Relaxed crystal structures

YBiI6 (P312), relaxed in r2SCAN+D4:
{"group": "P312", "cell": {"a": 7.581, "c": 14.114}, "sites": [["Bi", "1c", "1/3", "2/3", 0], ["Bi", "1e", "2/3", "1/3", 0], ["Y", "1b", 0, 0, 0.5], ["Y", "1d", "1/3", "2/3", 0.5], ["I", "6l", 0.3386, 0.0002, 0.1282], ["I", "6l", 0.3197, 0.3332, 0.376]]}

Y2BiSe3I3 (Pmmn), relaxed in r2SCAN+D4:
{"group": "Pmmn", "origin": 2, "cell": {"a": 5.701, "b": 4.244, "c": 27.09}, "sites": [["Bi", "2b", 0.25, 0.75, 0.0441], ["Se", "2a", 0.25, 0.25, 0.9698], ["I", "2a", 0.25, 0.25, 0.1276], ["Y", "2b", 0.25, 0.75, 0.3757], ["Se", "2a", 0.25, 0.25, 0.3049], ["I", "2a", 0.25, 0.25, 0.4559], ["Y", "2b", 0.25, 0.75, 0.7066], ["Se", "2a", 0.25, 0.25, 0.6359], ["I", "2a", 0.25, 0.25, 0.7868]]}

Li4BiSe2I3 (R-3m), relaxed in r2SCAN+D4:
{"group": "R-3m", "cell": {"a": 4.162, "c": 101.719}, "sites": [["Li", "3a", 0, 0, 0], ["Se", "6c", 0, 0, 0.3484], ["Bi", "6c", 0, 0, 0.6986], ["Se", "6c", 0, 0, 0.0488], ["Li", "6c", 0, 0, 0.3974], ["I", "6c", 0, 0, 0.7477], ["Li", "6c", 0, 0, 0.0982], ["I", "6c", 0, 0, 0.4486], ["Li", "6c", 0, 0, 0.7991], ["I", "6c", 0, 0, 0.1495], ["Li", "3b", 0, 0, 0.5]]}

Li4BiSe2I3 (P3m1), relaxed in r2SCAN+D4:
{"group": "P3m1", "cell": {"a": 4.302, "c": 36.542}, "sites": [["Se", "1b", "1/3", "2/3", 0], ["Bi", "1a", 0, 0, 0.0409], ["Se", "1c", "2/3", "1/3", 0.0904], ["Li", "1b", "1/3", "2/3", 0.1173], ["Se", "1b", "1/3", "2/3", 0.1867], ["Bi", "1a", 0, 0, 0.2276], ["Se", "1c", "2/3", "1/3", 0.277], ["Li", "1b", "1/3", "2/3", 0.3045], ["I", "1b", "1/3", "2/3", 0.3791], ["Li", "1c", "2/3", "1/3", 0.4084], ["I", "1c", "2/3", "1/3", 0.4834], ["Li", "1b", "1/3", "2/3", 0.5129], ["I", "1b", "1/3", "2/3", 0.5878], ["Li", "1c", "2/3", "1/3", 0.6173], ["I", "1c", "2/3", "1/3", 0.6922], ["Li", "1b", "1/3", "2/3", 0.7217], ["I", "1b", "1/3", "2/3", 0.7967], ["Li", "1c", "2/3", "1/3", 0.8261], ["I", "1c", "2/3", "1/3", 0.9011], ["Li", "1b", "1/3", "2/3", 0.9301]]}

Li4BiSe2I3 (R3m), relaxed in r2SCAN+D4:
{"group": "R3m", "cell": {"a": 4.286, "c": 108.718}, "sites": [["Se", "3a", 0, 0, 0], ["Bi", "3a", 0, 0, 0.6805], ["Se", "3a", 0, 0, 0.3637], ["Li", "3a", 0, 0, 0.0405], ["Se", "3a", 0, 0, 0.7254], ["Bi", "3a", 0, 0, 0.4063], ["Se", "3a", 0, 0, 0.0896], ["Li", "3a", 0, 0, 0.7656], ["I", "3a", 0, 0, 0.7906], ["Li", "3a", 0, 0, 0.134], ["I", "3a", 0, 0, 0.1591], ["Li", "3a", 0, 0, 0.8359], ["I", "3a", 0, 0, 0.861], ["Li", "3a", 0, 0, 0.2044], ["I", "3a", 0, 0, 0.2295], ["Li", "3a", 0, 0, 0.9063], ["I", "3a", 0, 0, 0.9314], ["Li", "3a", 0, 0, 0.2749], ["I", "3a", 0, 0, 0.2999], ["Li", "3a", 0, 0, 0.9766]]}

Li4BiSe2I3 (P-3m1), relaxed in r2SCAN+D4:
{"group": "P-3m1", "cell": {"a": 4.183, "c": 34.891}, "sites": [["Li", "1a", 0, 0, 0], ["Se", "2d", "1/3", "2/3", 0.044], ["Bi", "2d", "2/3", "1/3", 0.0926], ["Se", "2c", 0, 0, 0.1419], ["Li", "2d", "1/3", "2/3", 0.1805], ["I", "2d", "1/3", "2/3", 0.2529], ["Li", "2d", "2/3", "1/3", 0.2996], ["I", "2c", 0, 0, 0.3507], ["Li", "2d", "1/3", "2/3", 0.4002], ["I", "2d", "2/3", "1/3", 0.4502], ["Li", "1b", 0, 0, 0.5]]}

Li3BiSeI4 (P-3m1), relaxed in r2SCAN+D4:
{"group": "P-3m1", "cell": {"a": 4.434, "c": 34.741}, "sites": [["Se", "2d", "1/3", "2/3", 0.0389], ["Bi", "2c", 0, 0, 0.0784], ["I", "2d", "2/3", "1/3", 0.1374], ["I", "2d", "1/3", "2/3", 0.2391], ["Li", "2d", "2/3", "1/3", 0.2621], ["Li", "2d", "1/3", "2/3", 0.3202], ["I", "2d", "2/3", "1/3", 0.3431], ["I", "2d", "1/3", "2/3", 0.448], ["Li", "2d", "2/3", "1/3", 0.4709]]}

Li4BiSe2I3 (P3m1), relaxed in r2SCAN+D4:
{"group": "P3m1", "cell": {"a": 4.149, "c": 34.377}, "sites": [["Li", "1a", 0, 0, 0], ["Se", "1b", "1/3", "2/3", 0.0445], ["Bi", "1c", "2/3", "1/3", 0.0946], ["Se", "1a", 0, 0, 0.1446], ["Li", "1b", "1/3", "2/3", 0.1898], ["I", "1c", "2/3", "1/3", 0.2403], ["Li", "1b", "1/3", "2/3", 0.2913], ["I", "1a", 0, 0, 0.342], ["Li", "1b", "1/3", "2/3", 0.3931], ["I", "1c", "2/3", "1/3", 0.4438], ["Li", "1b", "1/3", "2/3", 0.5002], ["I", "1c", "2/3", "1/3", 0.5563], ["Li", "1b", "1/3", "2/3", 0.6073], ["I", "1a", 0, 0, 0.6579], ["Li", "1c", "2/3", "1/3", 0.7086], ["I", "1b", "1/3", "2/3", 0.7595], ["Li", "1c", "2/3", "1/3", 0.8102], ["Se", "1a", 0, 0, 0.8552], ["Bi", "1b", "1/3", "2/3", 0.9053], ["Se", "1c", "2/3", "1/3", 0.9553]]}
